Relaxed point defects in SmBi3O6 (Ia-3)

Each is one defect in a periodic cell, named by the atoms that it adds and removes. Nearby atoms may have rearranged, and its site needn't be the most stable one. Unless it was free, the lattice is the bulk crystal's, which may come from another functional.

Sm in place of one O atom (Bi24O47Sm9, charge +5), loosely relaxed in r2SCAN:
80
Lattice="0 0 -11.0564 0 11.0564 0 11.0564 0 0" pbc="T T T"
Bi 5.588 2.719 -10.984
Bi 2.855 5.388 -11
Bi 10.995 8.234 -10.745
O 7.038 4.11 -10.289
O 1.364 3.953 -9.987
O 3.947 8.967 -9.978
O 1.652 6.856 -9.886
O 9.376 9.635 -9.945
O 6.466 7.601 -9.579
O 10.483 2.024 -9.527
O 1.216 9.764 -9.39
O 6.757 1.572 -9.25
O 9.91 6.95 -9.222
Bi 5.295 10.25 -8.719
O 3.874 0.841 -8.633
Sm 8.541 2.946 -8.568
O 4.198 3.661 -8.6
Sm 2.221 2.514 -8.503
Bi 5.711 5.595 -8.368
Bi 0.307 5.568 -8.306
Sm 2.596 8.244 -8.261
Sm 8.295 8.273 -8.316
Bi 10.684 10.949 -8.344
Sm 5.455 2.193 -7.657
O 6.802 3.939 -7.181
O 4.056 6.55 -7.245
O 8.874 1.322 -7.083
O 9.645 4.509 -7.144
O 6.913 9.96 -7.07
O 1.298 0.806 -7.028
O 7.275 6.67 -6.966
O 4.115 9.562 -7.012
O 1.093 7.089 -6.912
O 9.79 9.425 -6.908
O 1.527 3.83 -6.786
Bi 11.049 2.677 -5.768
Bi 5.534 8.23 -5.826
Bi 8.234 5.207 -5.692
Bi 8.302 10.866 -5.695
Bi 2.755 0.438 -5.498
Bi 2.728 5.838 -5.531
Bi 10.998 8.298 -5.234
Bi 5.53 2.809 -4.651
O 9.35 6.915 -4.579
O 3.963 7.421 -4.49
O 1.576 1.925 -4.369
O 1.83 9.963 -4.418
O 7.205 1.354 -4.314
O 3.889 4.339 -4.212
O 10.094 3.658 -4.06
O 6.529 9.143 -4.057
O 1.247 6.936 -3.822
O 6.704 4.047 -3.452
O 9.989 9.61 -3.549
O 4.382 1.562 -3.371
Sm 2.735 8.409 -2.853
Bi 0.273 0.017 -2.811
Bi 5.231 5.645 -2.772
Bi 10.806 5.599 -2.796
Sm 8.309 8.248 -2.838
Sm 8.443 2.698 -2.73
Sm 2.756 2.983 -2.65
Bi 5.898 10.977 -2.722
O 4.106 10.007 -1.678
O 9.698 0.992 -1.563
O 1.571 4.781 -1.597
O 6.961 6.624 -1.602
O 4.528 4.109 -1.419
O 9.816 7.106 -1.422
O 1.236 9.685 -1.407
O 6.845 1.635 -1.303
O 9.206 4.276 -1.294
O 3.815 6.999 -1.313
O 7.442 9.804 -1.307
O 1.875 1.641 -0.934
Bi 0.115 2.88 -0.353
Bi 5.477 8.261 -0.405
Bi 8.314 0.23 -0.058
Bi 8.301 5.802 -0.128
Bi 2.657 10.716 -0.073

Sm in place of one O atom (Bi24O47Sm9, charge +2, atomic moments summing to 0.7 μB), loosely relaxed in r2SCAN:
80
Lattice="0 0 -11.0564 0 11.0564 0 11.0564 0 0" pbc="T T T"
Bi 8.246 0.188 -11.035
Bi 2.802 5.392 -10.992
Bi 5.519 2.811 -10.862
Bi 0.05 8.295 -10.856
O 7.441 4.218 -9.989
O 1.088 4.01 -9.867
O 1.662 6.947 -9.903
O 9.421 9.679 -9.939
O 3.925 1.461 -9.808
O 6.673 7.202 -9.773
O 4.109 8.956 -9.832
O 10.314 1.846 -9.576
O 9.677 6.603 -9.464
O 1.313 9.898 -9.386
O 6.976 1.454 -8.91
Bi 5.709 10.509 -8.939
Sm 2.226 2.673 -8.554
O 4.141 3.847 -8.5
Sm 8.594 2.942 -8.395
Sm 8.317 8.209 -8.39
Bi 0.278 5.613 -8.307
Bi 5.82 5.618 -8.291
Bi 10.754 10.973 -8.285
Sm 2.694 8.366 -8.207
Sm 5.313 2.235 -7.684
O 4.151 6.733 -7.294
O 6.869 9.613 -7.311
O 1.469 0.902 -7.162
O 9.737 4.488 -7.09
O 6.79 3.765 -7.038
O 7.227 6.693 -6.914
O 1.081 7.243 -6.911
O 9.831 9.259 -6.941
O 1.675 4.107 -6.811
O 9.393 1.458 -6.651
O 3.641 9.517 -6.381
Bi 5.478 8.289 -5.851
Bi 11 2.738 -5.71
Bi 8.259 5.18 -5.552
Bi 2.737 5.727 -5.628
Bi 8.241 10.841 -5.578
Bi 2.81 0.268 -5.459
Bi 11.036 8.335 -5.302
Bi 5.398 2.73 -4.606
O 9.437 6.908 -4.564
O 3.601 4.141 -4.288
O 6.703 9.351 -4.257
O 7.251 1.318 -4.224
O 9.748 3.696 -4.21
O 4.374 7.221 -4.159
O 1.728 9.914 -4.246
O 1.053 1.705 -3.984
O 9.628 10.059 -4.003
O 1.391 6.765 -3.904
O 6.83 4.341 -3.714
O 4.138 1.282 -3.494
Sm 8.324 8.298 -2.942
Bi 10.852 5.631 -2.832
Sm 2.788 8.322 -2.829
Bi 0.238 0.017 -2.746
Sm 8.295 2.775 -2.701
Bi 5.18 5.655 -2.745
Bi 5.898 10.972 -2.71
Sm 2.649 2.833 -2.609
O 6.848 6.824 -1.929
O 10.087 7.318 -1.66
O 4.191 9.86 -1.715
O 9.615 1.18 -1.569
O 1.536 4.746 -1.57
O 7.565 9.806 -1.417
O 6.615 1.66 -1.278
O 4.3 3.789 -1.279
O 1.338 9.363 -1.291
O 9.333 4.248 -1.229
O 3.823 6.949 -1.182
O 1.67 1.373 -1.053
Bi 10.995 2.789 -0.372
Bi 5.554 8.324 -0.329
Bi 8.288 5.852 -0.077
Bi 2.769 10.713 -0.021

Sm in place of one O atom (Bi24O47Sm9, charge +4, atomic moments summing to 0.6 μB), loosely relaxed in r2SCAN:
80
Lattice="0 0 -11.0564 0 11.0564 0 11.0564 0 0" pbc="T T T"
Bi 5.574 2.715 -10.96
Bi 2.821 5.361 -10.994
Bi 11 8.241 -10.754
O 7.056 4.085 -10.278
O 4.002 8.986 -10.002
O 1.216 3.96 -9.914
O 1.672 6.884 -9.902
O 9.389 9.653 -9.916
O 10.317 1.93 -9.625
O 6.543 7.576 -9.617
O 1.257 9.813 -9.412
O 9.894 6.923 -9.24
O 6.754 1.548 -9.13
O 3.923 0.922 -8.906
Bi 5.366 10.352 -8.807
O 4.146 3.772 -8.578
Sm 2.231 2.554 -8.484
Sm 8.516 2.928 -8.535
Bi 5.736 5.644 -8.363
Bi 0.324 5.604 -8.262
Sm 2.645 8.303 -8.279
Sm 8.318 8.28 -8.308
Bi 10.698 10.963 -8.337
Sm 5.348 2.27 -7.625
O 4.116 6.662 -7.282
O 6.785 3.956 -7.179
O 9.634 4.538 -7.152
O 1.346 0.86 -7.07
O 4.149 9.71 -7.106
O 6.97 9.967 -7.126
O 9.004 1.344 -7.004
O 7.243 6.719 -6.889
O 1.174 7.176 -6.894
O 9.842 9.418 -6.896
O 1.5 3.891 -6.76
Bi 5.544 8.3 -5.876
Bi 0.001 2.675 -5.756
Bi 8.316 10.848 -5.67
Bi 2.837 0.471 -5.553
Bi 8.232 5.189 -5.648
Bi 2.755 5.853 -5.541
Bi 11.022 8.292 -5.219
Bi 5.5 2.783 -4.634
O 9.339 6.817 -4.459
O 4.018 7.417 -4.485
O 1.602 9.804 -4.357
O 7.202 1.334 -4.302
O 1.56 1.867 -4.342
O 3.862 4.326 -4.178
O 10.037 3.68 -4.081
O 6.589 9.163 -4.1
O 1.308 6.793 -3.891
O 9.869 9.681 -3.618
O 6.714 4.06 -3.452
O 4.383 1.542 -3.336
Sm 2.721 8.356 -2.866
Bi 0.305 10.997 -2.859
Bi 5.221 5.613 -2.762
Bi 10.764 5.577 -2.815
Sm 8.305 8.239 -2.825
Sm 8.42 2.673 -2.72
Bi 5.906 10.945 -2.724
Sm 2.734 2.954 -2.632
O 4.114 9.925 -1.74
O 9.661 0.996 -1.555
O 1.558 4.732 -1.567
O 6.973 6.602 -1.612
O 4.534 4.063 -1.402
O 9.84 7.133 -1.41
O 1.226 9.617 -1.398
O 6.814 1.635 -1.287
O 9.222 4.269 -1.302
O 3.791 6.936 -1.276
O 7.411 9.782 -1.276
O 1.9 1.645 -0.871
Bi 0.07 2.842 -0.368
Bi 5.486 8.235 -0.425
Bi 8.301 5.785 -0.115
Bi 2.667 10.692 -0.078
Bi 8.314 0.239 -0.042

Bi in place of one O atom (Bi25O47Sm8, charge +1), loosely relaxed in r2SCAN:
80
Lattice="0 0 -11.0564 0 11.0564 0 11.0564 0 0" pbc="T T T"
Bi 8.249 5.844 -11.055
Bi 8.496 0.181 -11.028
Bi 2.762 10.788 -11.023
Bi 5.64 2.733 -10.793
Bi 0.031 8.305 -10.822
O 7.288 4.057 -9.999
O 1.669 6.985 -9.947
O 1.116 4.007 -9.824
O 4.178 9.278 -9.846
O 3.587 1.275 -9.711
O 9.121 9.656 -9.702
O 7.139 0.949 -9.574
O 10.103 1.424 -9.598
O 6.568 7.089 -9.555
O 1.39 10.054 -9.523
O 3.899 4.722 -9.447
O 9.576 6.493 -9.314
Sm 2.497 2.874 -8.528
Bi 5.313 10.823 -8.464
Sm 8.43 2.646 -8.428
Bi 0.279 5.557 -8.309
Bi 5.652 5.618 -8.265
Sm 2.664 8.381 -8.3
Sm 8.259 8.165 -8.226
Bi 10.797 11 -8.187
O 9.975 4.021 -7.479
O 4.266 7.043 -7.396
O 1.278 1.318 -7.291
O 6.721 9.609 -7.315
Bi 5.283 2.56 -6.999
O 3.782 9.953 -6.962
O 7.106 3.723 -6.902
O 1.091 7.366 -6.878
O 9.399 1.248 -6.758
O 1.66 4.112 -6.67
O 9.677 9.084 -6.707
O 6.992 6.888 -6.525
Bi 11.05 2.759 -5.899
Bi 5.448 8.334 -5.855
Bi 8.345 5.301 -5.612
Bi 2.83 0.386 -5.469
Bi 2.824 5.662 -5.473
Bi 8.21 10.819 -5.52
Bi 11.04 8.307 -5.25
O 2.073 9.754 -4.471
O 9.389 6.989 -4.411
O 7.406 1.396 -4.228
Bi 5.512 2.741 -4.207
O 9.966 4.07 -4.209
O 1.221 1.483 -4.146
O 3.525 4.122 -4.123
O 4.46 7.011 -4.121
O 6.7 9.439 -4.097
O 7.095 4.665 -4.004
O 1.538 6.515 -3.928
O 9.597 10.128 -3.899
O 4.086 1.038 -3.69
Sm 2.831 8.257 -2.854
Bi 0.273 0.031 -2.801
Sm 8.398 2.921 -2.801
Bi 10.778 5.569 -2.795
Sm 8.331 8.32 -2.813
Bi 5.282 5.614 -2.685
Sm 2.648 2.68 -2.593
Bi 5.964 10.908 -2.633
O 9.958 1.519 -2.071
O 6.843 6.875 -1.857
O 4.418 9.58 -1.879
O 1.084 4.09 -1.824
O 1.284 9.021 -1.377
O 6.881 1.991 -1.304
O 9.321 4.386 -1.26
O 9.78 7.374 -1.293
O 4.215 3.654 -1.185
O 3.994 6.86 -1.202
O 7.292 9.752 -1.176
O 1.503 1.362 -1.008
Bi 10.963 2.797 -0.39
Bi 5.524 8.276 -0.327
Bi 2.696 5.323 -0.07

Bi in place of one O atom (Bi25O47Sm8, charge +3), loosely relaxed in r2SCAN:
80
Lattice="0 0 -11.0564 0 11.0564 0 11.0564 0 0" pbc="T T T"
Bi 8.284 0.184 -10.98
Bi 5.506 2.881 -10.864
Bi 11.008 8.339 -10.832
O 3.898 1.509 -9.883
O 0.986 3.924 -9.869
O 9.316 9.618 -9.882
O 7.395 4.252 -9.85
O 1.614 6.944 -9.827
O 4.152 9.071 -9.826
O 3.87 4.706 -9.578
O 6.526 7.198 -9.6
O 10.131 1.596 -9.548
O 9.748 6.714 -9.443
O 1.378 10.009 -9.444
O 6.867 1.56 -8.987
Sm 2.453 2.908 -8.606
Bi 5.662 5.638 -8.355
Bi 5.325 10.571 -8.449
Sm 8.624 2.919 -8.349
Bi 0.296 5.677 -8.3
Sm 8.331 8.147 -8.271
Sm 2.648 8.333 -8.276
Bi 10.847 0.01 -8.212
Bi 5.395 2.398 -7.68
O 1.495 1.189 -7.294
O 4.132 6.803 -7.289
O 6.911 9.686 -7.316
O 9.62 4.644 -7.072
O 1.909 4.204 -6.852
O 1.017 7.301 -6.926
O 3.914 9.8 -6.906
O 9.705 9.185 -6.752
O 7.046 3.386 -6.668
O 7.152 6.72 -6.744
O 9.59 1.427 -6.609
Bi 0.042 2.811 -5.753
Bi 5.553 8.247 -5.83
Bi 2.83 0.423 -5.53
Bi 8.25 5.207 -5.508
Bi 2.789 5.777 -5.519
Bi 8.301 10.753 -5.546
Bi 10.986 8.294 -5.244
Bi 5.626 2.702 -4.695
O 9.38 6.919 -4.563
O 1.937 9.887 -4.428
O 1.295 1.662 -4.298
O 3.76 4.189 -4.311
O 6.82 9.306 -4.273
O 4.354 7.295 -4.184
O 7.262 1.285 -4.144
O 9.816 3.627 -4.121
O 9.667 9.956 -3.925
O 1.435 6.598 -3.731
O 4.274 1.261 -3.602
O 6.702 4.033 -3.418
Bi 10.748 5.499 -2.823
Sm 2.774 8.341 -2.849
Sm 8.335 8.27 -2.818
Bi 0.295 11.045 -2.789
Sm 2.719 2.789 -2.732
Bi 5.16 5.596 -2.71
Bi 5.908 10.952 -2.68
Sm 8.357 2.644 -2.612
O 1.128 4.161 -1.848
O 6.911 6.695 -1.844
O 4.203 9.801 -1.675
O 9.601 0.909 -1.523
O 9.995 7.273 -1.474
O 1.192 9.459 -1.461
O 4.245 3.89 -1.351
O 6.59 1.615 -1.264
O 7.477 9.741 -1.265
O 1.672 1.349 -1.199
O 9.288 4.171 -1.115
O 3.89 6.98 -1.15
Bi 11.039 2.734 -0.386
Bi 5.49 8.283 -0.338
Bi 2.615 5.42 -0.1
Bi 8.29 5.821 -0.041
Bi 2.756 10.788 -0.034

Bi in place of one O atom (Bi25O47Sm8, charge +5), loosely relaxed in r2SCAN:
80
Lattice="0 0 -11.0564 0 11.0564 0 11.0564 0 0" pbc="T T T"
Bi 5.545 2.725 -10.985
Bi 2.813 5.378 -10.946
Bi 10.994 8.23 -10.772
O 7.161 3.952 -10.309
O 4 8.975 -9.968
O 1.206 4.096 -9.939
O 1.639 6.897 -9.863
O 9.339 9.608 -9.947
O 6.539 7.509 -9.618
O 10.557 2.057 -9.378
O 1.243 9.826 -9.44
O 9.849 6.837 -9.318
O 3.771 0.87 -9.05
O 6.529 1.557 -8.936
O 4.043 3.713 -8.879
Bi 5.315 10.382 -8.73
Sm 2.01 2.456 -8.613
Sm 8.417 2.878 -8.44
Bi 5.728 5.704 -8.358
Bi 0.284 5.594 -8.258
Sm 8.311 8.219 -8.31
Sm 2.614 8.313 -8.256
Bi 10.657 10.937 -8.305
Bi 5.067 2.358 -7.666
O 4.078 6.658 -7.301
O 6.603 3.863 -7.163
O 9.527 4.51 -7.159
O 6.967 9.854 -7.125
O 1.271 0.792 -7.015
O 9.014 1.244 -7.013
O 4.086 9.757 -7.042
O 7.167 6.681 -6.911
O 1.083 7.207 -6.904
O 9.821 9.333 -6.878
O 1.491 3.762 -6.825
Bi 5.538 8.296 -5.876
Bi 11.015 2.656 -5.769
Bi 8.285 10.786 -5.657
Bi 8.266 5.204 -5.57
Bi 2.765 5.844 -5.489
Bi 2.721 0.455 -5.442
Bi 11.035 8.297 -5.252
Bi 5.617 2.811 -4.626
O 9.36 6.891 -4.608
O 4.018 7.358 -4.469
O 1.81 9.933 -4.393
O 7.272 1.346 -4.281
O 1.484 1.902 -4.283
O 9.889 3.774 -4.184
O 3.838 4.326 -4.178
O 6.604 9.13 -4.111
O 1.332 6.829 -3.866
O 9.877 9.735 -3.62
O 4.382 1.523 -3.406
O 6.762 4.059 -3.355
Bi 10.836 5.563 -2.789
Sm 8.325 8.237 -2.841
Sm 2.76 8.377 -2.843
Bi 0.257 11.024 -2.755
Sm 8.445 2.673 -2.681
Bi 5.229 5.639 -2.75
Bi 5.904 10.963 -2.734
Sm 2.77 2.941 -2.608
O 4.16 9.932 -1.723
O 1.552 4.734 -1.561
O 6.987 6.627 -1.641
O 9.882 7.108 -1.465
O 9.694 0.953 -1.444
O 4.537 4.084 -1.386
O 1.201 9.576 -1.428
O 6.816 1.576 -1.294
O 9.324 4.273 -1.288
O 3.829 6.971 -1.282
O 7.476 9.78 -1.299
O 1.928 1.703 -0.757
Bi 5.476 8.252 -0.412
Bi 0.078 2.868 -0.297
Bi 8.3 5.764 -0.131
Bi 8.281 0.185 -0.023
Bi 2.672 10.693 -0.023

Bi in place of one O atom (Bi25O47Sm8, charge -1), loosely relaxed in r2SCAN:
80
Lattice="0 0 -11.0564 0 11.0564 0 11.0564 0 0" pbc="T T T"
Bi 8.499 0.27 -10.942
Bi 8.146 5.678 -10.916
Bi 5.494 2.747 -10.773
Bi 10.961 8.296 -10.778
O 3.721 1.411 -10.124
O 1.503 6.927 -9.969
O 3.857 8.925 -9.953
O 1.062 4.038 -9.925
O 8.995 9.676 -9.661
O 7.056 0.982 -9.587
O 7.381 4.154 -9.578
O 3.891 4.692 -9.504
O 6.43 6.937 -9.527
O 9.972 1.46 -9.382
O 9.441 6.497 -9.411
O 1.279 10.052 -9.372
Sm 2.449 2.797 -8.675
Bi 5.283 10.609 -8.604
Bi 0.229 5.487 -8.341
Sm 2.539 8.257 -8.291
Bi 5.596 5.47 -8.17
Sm 8.144 8.111 -8.228
Sm 8.269 2.623 -8.129
Bi 10.76 11.022 -8.105
O 1.238 1.376 -7.403
Bi 5.148 2.167 -7.357
O 9.939 4.001 -7.405
O 4.082 6.835 -7.253
O 6.639 9.555 -7.326
O 3.791 9.761 -7.078
O 1.748 4.251 -6.972
O 0.915 7.284 -6.852
O 9.459 8.919 -6.621
O 6.883 6.841 -6.548
O 9.521 1.327 -6.437
O 7.316 3.735 -6.231
Bi 0.067 2.794 -5.882
Bi 5.366 8.296 -5.842
Bi 8.476 5.397 -5.553
Bi 2.941 0.33 -5.525
Bi 2.713 5.725 -5.49
Bi 8.121 10.822 -5.484
Bi 11.008 8.449 -5.258
Bi 5.724 2.876 -4.719
O 3.544 4.087 -4.378
O 1.292 1.408 -4.266
O 2.424 9.699 -4.323
O 9.992 4.126 -4.218
O 9.683 7.14 -4.198
O 7.362 1.367 -4.126
O 4.436 6.954 -4.087
O 6.635 9.505 -4.126
O 9.487 10.137 -3.973
O 4.25 1.167 -3.89
O 7.43 5.074 -3.684
O 1.474 6.556 -3.705
Bi 0.336 0.066 -2.871
Sm 2.779 2.683 -2.756
Sm 8.363 2.989 -2.78
Bi 10.777 5.651 -2.757
Sm 2.879 8.216 -2.754
Sm 8.307 8.416 -2.764
Bi 5.421 5.632 -2.708
Bi 5.935 0.009 -2.628
O 10.036 1.613 -2.277
O 1.126 3.994 -1.866
O 6.68 7.133 -1.891
O 4.327 9.714 -1.665
O 1.635 1.141 -1.382
O 6.745 2.03 -1.365
O 9.723 7.373 -1.255
O 1.287 9.01 -1.281
O 4.118 3.663 -1.202
O 7.395 9.919 -1.238
O 4.098 6.87 -1.112
O 9.337 4.097 -0.943
Bi 11.045 2.725 -0.501
Bi 5.527 8.318 -0.255
Bi 2.691 5.328 -0.12
Bi 2.698 10.598 -0.04

Bi in place of one O atom (Bi25O47Sm8, charge -3), loosely relaxed in r2SCAN:
80
Lattice="0 0 -11.0564 0 11.0564 0 11.0564 0 0" pbc="T T T"
Bi 8.353 0.274 -11.011
Bi 2.713 10.636 -11.014
Bi 5.471 2.917 -10.931
Bi 8.124 5.673 -10.901
Bi 11.029 8.257 -10.723
O 3.914 1.647 -10.297
O 1.524 6.909 -9.876
O 1.129 3.981 -9.827
O 3.99 8.888 -9.783
O 9.161 9.705 -9.763
O 4.054 4.632 -9.642
O 7.048 1.28 -9.546
O 9.937 1.507 -9.544
O 9.493 6.57 -9.52
O 6.456 6.923 -9.541
O 7.487 4.308 -9.376
O 1.17 9.771 -9.295
Bi 5.595 10.594 -9.113
Sm 2.69 2.859 -8.641
Sm 8.145 8.171 -8.359
Bi 0.272 5.434 -8.341
Sm 2.581 8.21 -8.221
Bi 10.764 11.053 -8.22
Sm 8.254 2.642 -8.063
Bi 5.744 5.37 -8.11
O 1.385 1.297 -7.731
O 6.596 9.567 -7.492
O 9.979 3.972 -7.376
Bi 5.159 1.698 -7.063
O 1.939 4.387 -7.072
O 4.04 6.665 -7.143
O 0.997 7.112 -6.775
O 9.589 8.895 -6.818
O 6.962 6.829 -6.678
O 3.306 9.434 -6.46
O 9.575 1.352 -6.445
O 7.13 3.883 -6.427
Bi 5.427 8.323 -5.906
Bi 0.055 2.733 -5.826
Bi 2.751 0.262 -5.594
Bi 8.474 5.333 -5.627
Bi 2.675 5.812 -5.574
Bi 8.131 10.811 -5.536
Bi 0.004 8.524 -5.357
Bi 5.434 2.96 -4.592
O 9.743 3.702 -4.453
O 3.484 4.096 -4.373
O 9.767 7.166 -4.381
O 6.82 9.283 -4.369
O 7.396 1.201 -4.067
O 4.498 7.175 -4.077
O 9.591 10.076 -4.105
O 0.912 1.598 -3.99
O 2.149 10.079 -3.836
O 4.164 1.316 -3.738
O 7.535 5.192 -3.688
O 1.419 6.787 -3.429
Sm 8.331 8.316 -2.906
Sm 8.322 2.911 -2.833
Bi 5.43 5.74 -2.754
Bi 10.749 5.718 -2.817
Bi 0.28 0.005 -2.731
Bi 5.922 0.011 -2.718
Sm 2.601 2.695 -2.714
Sm 2.901 8.333 -2.69
O 9.816 1.493 -1.934
O 6.778 7.083 -1.832
O 1.087 4.164 -1.745
O 6.54 1.745 -1.467
O 9.96 7.24 -1.462
O 7.461 9.869 -1.493
O 4.249 9.889 -1.419
O 4.075 3.781 -1.334
O 1.631 1.124 -1.246
O 4.057 6.865 -1.187
O 1.465 9.12 -1.068
O 9.172 4.004 -0.885
Bi 10.948 2.751 -0.364
Bi 2.717 5.338 -0.168
Bi 5.594 8.339 -0.197

Bi in place of one O atom (Bi25O47Sm8, charge +2, atomic moments summing to 0.8 μB), loosely relaxed in r2SCAN:
80
Lattice="0 0 -11.0564 0 11.0564 0 11.0564 0 0" pbc="T T T"
Bi 8.279 5.81 -11.052
Bi 8.379 0.206 -10.985
Bi 2.812 10.823 -11.044
Bi 5.586 2.798 -10.789
Bi 0.035 8.321 -10.828
O 7.367 4.076 -9.956
O 1.766 7.019 -9.923
O 3.649 1.379 -9.831
O 1.011 4.065 -9.771
O 9.212 9.642 -9.788
O 4.406 9.525 -9.681
O 10.028 1.419 -9.629
O 6.66 7.071 -9.641
O 3.919 4.693 -9.491
O 1.474 10.104 -9.512
O 7.024 0.925 -9.419
O 9.598 6.492 -9.387
Sm 2.457 2.892 -8.603
Sm 8.46 2.68 -8.421
Bi 0.271 5.582 -8.282
Bi 5.733 5.652 -8.328
Sm 8.289 8.188 -8.281
Sm 2.711 8.414 -8.296
Bi 5.268 10.948 -8.32
Bi 10.812 11.014 -8.227
O 4.334 7.06 -7.473
O 1.278 1.348 -7.373
O 9.934 4.093 -7.423
O 6.686 9.59 -7.45
O 7.071 3.614 -6.884
O 1.164 7.471 -6.878
Bi 5.134 2.792 -6.846
O 9.456 1.262 -6.732
O 1.7 4.128 -6.74
O 7.07 6.795 -6.678
O 9.684 9.115 -6.731
O 3.836 9.828 -6.741
Bi 0.037 2.758 -5.904
Bi 5.489 8.296 -5.916
Bi 8.336 5.233 -5.577
Bi 2.829 5.684 -5.502
Bi 8.24 10.824 -5.522
Bi 2.786 0.336 -5.426
Bi 11.02 8.291 -5.26
O 9.313 6.946 -4.421
O 1.909 9.753 -4.433
O 7.428 1.408 -4.241
O 9.985 4 -4.172
O 3.546 4.104 -4.192
O 4.394 7.037 -4.177
O 1.168 1.496 -4.134
Bi 5.569 2.697 -4.059
O 6.701 9.467 -4.108
O 1.512 6.471 -3.955
O 7.067 4.564 -3.944
O 9.575 10.119 -3.908
O 4.048 0.94 -3.703
Sm 2.777 8.239 -2.867
Bi 10.786 5.528 -2.804
Sm 8.327 8.31 -2.815
Bi 0.277 11.04 -2.772
Sm 8.453 2.85 -2.744
Bi 5.211 5.639 -2.71
Sm 2.645 2.682 -2.638
Bi 5.925 10.853 -2.641
O 9.887 1.374 -1.875
O 1.09 4.061 -1.855
O 6.745 6.945 -1.859
O 4.411 9.508 -1.925
O 1.263 9.096 -1.391
O 6.854 2 -1.272
O 9.806 7.416 -1.314
O 4.23 3.67 -1.244
O 9.396 4.307 -1.215
O 3.9 6.832 -1.25
O 7.207 9.681 -1.124
O 1.568 1.319 -1.046
Bi 10.986 2.76 -0.388
Bi 5.529 8.251 -0.358
Bi 2.677 5.35 -0.061

Bi in place of one O atom (Bi25O47Sm8, charge +4, atomic moments summing to 0.7 μB), loosely relaxed in r2SCAN:
80
Lattice="0 0 -11.0564 0 11.0564 0 11.0564 0 0" pbc="T T T"
Bi 5.541 2.752 -10.999
Bi 2.718 10.751 -10.953
Bi 2.822 5.375 -10.95
Bi 11.037 8.236 -10.802
O 7.116 4.035 -10.295
O 9.384 9.578 -9.986
O 1.167 4.128 -9.946
O 4.064 9.056 -9.864
O 1.694 6.894 -9.82
O 6.587 7.365 -9.662
O 10.572 2.06 -9.38
O 1.266 9.824 -9.416
O 3.624 0.923 -9.273
O 9.871 6.809 -9.32
O 6.512 1.645 -9.066
O 4.027 3.719 -8.929
Sm 1.975 2.479 -8.626
Bi 5.452 10.51 -8.618
Sm 8.431 2.877 -8.46
Bi 5.74 5.655 -8.368
Bi 0.306 5.619 -8.263
Sm 8.318 8.187 -8.345
Bi 10.659 10.919 -8.307
Sm 2.657 8.332 -8.211
Bi 5.034 2.339 -7.693
O 4.08 6.628 -7.271
O 6.601 3.789 -7.156
O 9.545 4.476 -7.168
O 8.925 1.184 -7.099
O 6.998 9.745 -7.124
O 1.293 0.756 -7.028
O 7.257 6.583 -6.993
O 1.102 7.233 -6.879
O 9.835 9.318 -6.899
O 1.498 3.757 -6.777
O 4.033 9.653 -6.809
Bi 5.481 8.249 -5.839
Bi 11.045 2.628 -5.74
Bi 8.271 10.771 -5.659
Bi 8.28 5.196 -5.607
Bi 2.757 0.404 -5.462
Bi 2.744 5.843 -5.479
Bi 11.04 8.312 -5.244
Bi 5.604 2.805 -4.647
O 9.354 6.899 -4.644
O 3.968 7.383 -4.444
O 1.798 9.956 -4.355
O 7.293 1.362 -4.313
O 1.51 1.915 -4.296
O 9.958 3.738 -4.157
O 3.85 4.334 -4.19
O 6.566 9.164 -4.108
O 1.316 6.845 -3.84
O 9.831 9.781 -3.666
O 4.385 1.531 -3.401
O 6.733 4.046 -3.361
Sm 8.316 8.243 -2.86
Bi 10.835 5.575 -2.784
Sm 2.74 8.41 -2.787
Sm 8.444 2.669 -2.683
Bi 5.229 5.662 -2.747
Bi 0.235 11.019 -2.739
Bi 5.902 10.958 -2.726
Sm 2.764 2.94 -2.619
O 6.994 6.64 -1.67
O 4.199 9.926 -1.716
O 1.539 4.743 -1.572
O 9.887 7.15 -1.482
O 1.091 9.521 -1.469
O 9.672 0.956 -1.414
O 4.511 4.125 -1.41
O 6.837 1.588 -1.274
O 9.297 4.27 -1.294
O 7.489 9.774 -1.329
O 3.831 7.006 -1.238
O 1.923 1.725 -0.755
Bi 0.064 2.871 -0.311
Bi 5.476 8.309 -0.339
Bi 8.285 5.792 -0.136
Bi 8.245 0.158 -0.003
